Relaxed structures from a DFT study of N at the coincidence interface of Ir(111) with O-terminated α-quartz SiO2(0001)

They can include metastable forms and reference structures, such as a clean host or a free molecule. Learned potentials proposed many of the starting structures, and made any amorphous part.

A slab (Ir78NO48Si20), relaxed in r2SCAN with the first 25 atoms held:
147
Lattice="9.5154 2.3545 0 -6.7967 7.0634 0 0 0 35.48" pbc="T T F"
Si 3.661 5.939 15.06
Si 1.976 1.242 15.155
Si 6.921 3.018 15.202
Si -1.114 5.531 15.216
O 3.867 4.544 15.885
O -5.101 6.904 15.916
O 6.925 4.425 15.984
O 2.847 6.952 16.038
O -1.066 4.178 16.082
O 1.692 2.418 16.311
O -1.355 6.789 16.251
O 6.952 1.861 16.377
Ir 4.201 4.455 17.87
Ir -5.232 6.776 17.913
Ir 0.219 2.044 17.989
Ir 2.89 2.078 17.992
Ir 5.61 2.068 18.002
Ir 8.272 2.054 17.991
Ir -3.903 4.432 18.013
Ir -1.19 4.361 18.028
Ir 1.52 4.444 18.036
Ir 6.935 4.45 17.953
Ir -2.529 6.747 17.958
Ir 0.112 6.715 18.015
Ir 2.864 6.812 17.964
O -1.04 1.637 6.501
O 3.731 2.914 6.498
O -4.226 4.871 6.526
O 0.674 6.345 6.511
O -1.401 2.832 7.516
O -4.851 6.016 7.461
O 0.121 7.462 7.529
O 3.146 3.933 7.6
Si -0.588 1.528 8.052
Si 4.142 2.726 8.053
Si -3.878 4.883 8.108
Si 0.96 6.187 8.095
O 0.94 1.611 8.491
O 5.607 3.061 8.579
O -2.446 5.328 8.648
O 2.395 6.426 8.74
O 3.525 1.545 8.959
O 0.175 5.12 9.01
O 8.184 2.908 9.091
O 4.988 6.158 9.122
Si 2.059 1.342 9.616
Si 6.704 2.781 9.725
Si -1.277 5.021 9.713
Si 3.527 6.044 9.819
O -4.83 6.918 10.246
O -1.458 3.533 10.308
O -0.257 8.36 10.317
O 3.3 4.566 10.435
O 1.866 2.395 10.827
O 6.531 3.852 10.932
O -1.366 6.074 10.936
O 3.449 7.108 11.03
Si -2.211 2.787 11.53
Si -5.529 6.186 11.52
Si -0.685 7.407 11.543
Si 2.51 3.681 11.553
O -6.775 7.064 12.049
O 1.283 4.504 12.214
O -3.248 3.76 12.28
O 0.667 7.043 12.356
O -1.779 8.108 12.486
O -1.097 2.328 12.596
O 3.567 3.222 12.681
O -4.462 6.011 12.726
Si -0.342 1.056 13.213
Si 1.255 5.795 13.2
Si -3.583 4.847 13.437
Si 4.416 2.134 13.511
O 2.784 5.938 13.696
O 1.009 1.567 13.916
O -2.246 5.497 14.062
O 8.233 2.718 14.317
O 5.638 2.867 14.254
O 0.323 5.648 14.499
O 3.489 1.398 14.611
O 5.119 6.504 14.638
Ir -1.184 1.296 20.101
Ir 4.238 1.305 20.116
Ir 5.588 3.658 20.105
Ir -3.917 6.013 20.119
Ir 1.525 6.019 20.114
Ir 4.232 6.008 20.133
Ir 2.893 8.371 20.094
Ir 1.533 1.28 20.175
Ir -2.566 3.629 20.153
Ir 0.167 3.638 20.18
Ir 2.902 3.656 20.163
Ir -1.208 5.981 20.188
Ir 0.159 8.355 20.214
Ir 0.168 0.502 22.356
Ir -1.201 2.85 22.351
Ir 1.53 2.852 22.377
Ir 4.242 2.851 22.355
Ir 6.959 2.853 22.386
Ir -2.559 5.211 22.375
Ir 0.159 5.202 22.366
Ir 2.887 5.206 22.368
Ir 5.598 5.199 22.368
Ir 4.243 7.549 22.383
Ir -3.914 7.552 22.362
Ir -1.193 7.562 22.389
Ir 1.522 7.557 22.359
Ir 0.163 2.065 24.603
Ir 2.884 2.066 24.601
Ir 5.602 2.068 24.605
Ir 8.319 2.06 24.585
Ir -3.916 4.424 24.608
Ir -1.197 4.417 24.598
Ir 1.525 4.422 24.603
Ir 4.242 4.42 24.599
Ir 6.962 4.418 24.603
Ir -5.283 6.78 24.58
Ir -2.56 6.776 24.607
Ir 0.169 6.774 24.605
Ir 2.893 6.78 24.582
Ir -1.19 1.296 26.811
Ir 1.521 1.283 26.804
Ir 4.242 1.275 26.795
Ir -2.549 3.644 26.796
Ir 0.159 3.641 26.794
Ir 2.88 3.643 26.806
Ir 5.607 3.639 26.8
Ir -3.908 5.983 26.818
Ir -1.192 5.984 26.796
Ir 1.515 5.992 26.801
Ir 4.243 5.995 26.816
Ir 0.17 8.344 26.817
Ir 2.885 8.349 26.789
Ir 0.16 0.51 28.969
Ir 1.584 2.825 28.972
Ir 4.245 2.851 28.974
Ir 6.977 2.867 28.976
Ir 2.864 5.217 28.975
Ir 5.553 5.171 28.969
Ir -3.911 7.544 28.973
Ir -1.196 7.626 28.969
Ir 1.523 7.551 28.969
Ir 4.253 7.56 28.974
Ir -1.182 2.79 29.093
Ir -2.61 5.235 29.094
Ir 0.214 5.243 29.089
N -1.195 4.422 30.149
